Relaxed surfaces of Na3Li3Lu4O9 (P2/m)

Miller indices refer to the conventional cell with roughly a = 5.8 Å, b = 3.3 Å, c = 48.8 Å, beta = 92.2°. A slab's termination, or an adsorbate's site, needn't be the most stable one. Unless it was free, the lattice is the bulk crystal's, which may come from another functional.

A (001) slab (12 Li, 16 Lu, 12 Na and 36 O atoms), relaxed in r2SCAN with the first 58 atoms held:
76
Lattice="3.2968 0 0 0 5.7548 0 0 0 62.882" pbc="T T F"
Li 0 0.333 11.903
Li 0 3.964 12.912
O 1.648 2.999 13.826
O 0 5.683 13.913
Lu 0 1.908 14.921
Lu 1.648 4.82 15.108
O 1.648 1.016 16.143
O 0 3.805 16.204
Na 1.648 2.869 17.737
Na 0 0.047 17.78
O 0 1.938 19.347
O 1.648 4.83 19.338
Lu 1.648 0.983 20.512
Lu 0 3.86 20.493
O 0 0.018 21.666
O 1.648 2.902 21.659
Na 0 1.947 23.247
Na 1.648 4.821 23.245
O 1.648 0.991 24.83
O 0 3.871 24.828
Lu 0 0.03 25.993
Lu 1.648 2.907 25.985
O 0 1.949 27.147
O 1.648 4.82 27.151
Na 1.648 1.005 28.743
Na 0 3.859 28.721
O 0 0.066 30.297
O 1.648 2.89 30.335
Lu 1.648 4.83 31.432
Lu 0 1.967 31.52
O 1.648 0.918 32.638
O 0 3.944 32.611
Li 0 0.136 33.752
Li 0 3.466 34.422
O 1.648 2.684 35.536
O 0 5.413 35.562
Lu 0 1.635 36.654
Lu 1.648 4.527 36.742
O 1.648 0.712 37.839
O 0 3.536 37.876
Na 1.648 2.597 39.43
Na 0 5.498 39.452
O 0 1.653 41.027
O 1.648 4.537 41.023
Lu 1.648 0.695 42.189
Lu 0 3.572 42.18
O 1.648 2.612 43.343
O 0 5.486 43.346
Na 0 1.655 44.927
Na 1.648 4.536 44.929
O 1.648 0.7 46.514
O 0 3.584 46.508
Lu 1.648 2.619 47.661
Lu 0 5.497 47.681
O 0 1.664 48.826
O 1.648 4.527 48.835
Na 1.648 0.734 50.436
Na 0 3.555 50.393
Li 0 5.749 7.846
Li 1.648 2.878 7.86
O 0 1.917 8.428
O 1.648 4.793 8.485
Li 1.648 0.933 9.097
Li 0 3.868 9.137
Li 0 1.924 10.338
Li 1.648 4.825 10.523
O 1.648 0.983 11.04
O 0 3.78 11.128
Li 1.648 2.731 11.733
O 0 5.572 51.954
O 1.648 2.56 52.055
Lu 1.648 4.539 53.024
Lu 0 1.705 53.298
O 0 3.702 54.217
O 1.648 0.547 54.395
Li 0 5.33 55.194

A (001) slab (12 Li, 16 Lu, 12 Na and 36 O atoms), relaxed in r2SCAN:
76
Lattice="3.2968 0 0 0 5.7548 0 0 0 63.2204" pbc="T T F"
Li 0 0.129 7.868
O 1.648 4.909 8.665
O 0 1.753 8.846
Lu 0 3.751 9.759
Lu 1.648 0.915 10.041
O 1.648 2.897 11.005
O 0 5.635 11.106
Na 1.648 4.708 12.613
Na 0 1.918 12.674
O 1.648 0.941 14.22
O 0 3.796 14.235
Lu 1.648 2.844 15.402
Lu 0 5.721 15.372
O 1.648 4.765 16.542
O 0 1.877 16.552
Na 1.648 0.928 18.129
Na 0 3.809 18.131
O 1.648 2.851 19.715
O 0 5.734 19.71
Lu 0 1.892 20.881
Lu 1.648 4.769 20.864
O 1.648 0.923 22.037
O 0 3.814 22.029
Na 1.648 2.884 23.637
Na 0 5.707 23.594
O 0 1.949 25.17
O 1.648 4.737 25.231
Lu 1.648 0.934 26.266
Lu 0 3.846 26.453
O 0 0.071 27.461
O 1.648 2.755 27.549
Li 0 1.79 28.461
Li 0 5.421 29.468
Li 1.648 3.022 29.661
O 0 1.976 30.236
O 1.648 4.769 30.366
Li 1.648 0.906 30.85
Li 0 3.868 31.067
Li 0 1.887 32.154
Li 1.648 4.849 32.37
O 1.648 0.986 32.855
O 0 3.779 32.984
Li 1.648 2.733 33.559
Li 0 0.334 33.753
Li 0 3.965 34.759
O 1.648 3 35.672
O 0 5.684 35.76
Lu 0 1.909 36.767
Lu 1.648 4.821 36.954
O 1.648 1.018 37.989
O 0 3.806 38.05
Na 0 0.048 39.626
Na 1.648 2.871 39.583
O 0 1.941 41.192
O 1.648 4.832 41.184
Lu 0 3.863 42.339
Lu 1.648 0.986 42.356
O 0 0.021 43.51
O 1.648 2.904 43.505
Na 0 1.946 45.089
Na 1.648 4.827 45.092
O 1.648 0.989 46.678
O 0 3.878 46.669
Lu 0 0.034 47.848
Lu 1.648 2.911 47.818
O 0 1.959 48.986
O 1.648 4.814 49
Na 0 3.837 50.546
Na 1.648 1.046 50.607
O 0 0.12 52.114
O 1.648 2.858 52.216
Lu 1.648 4.84 53.18
Lu 0 2.004 53.462
O 0 4.002 54.374
O 1.648 0.846 54.555
Li 0 5.626 55.353
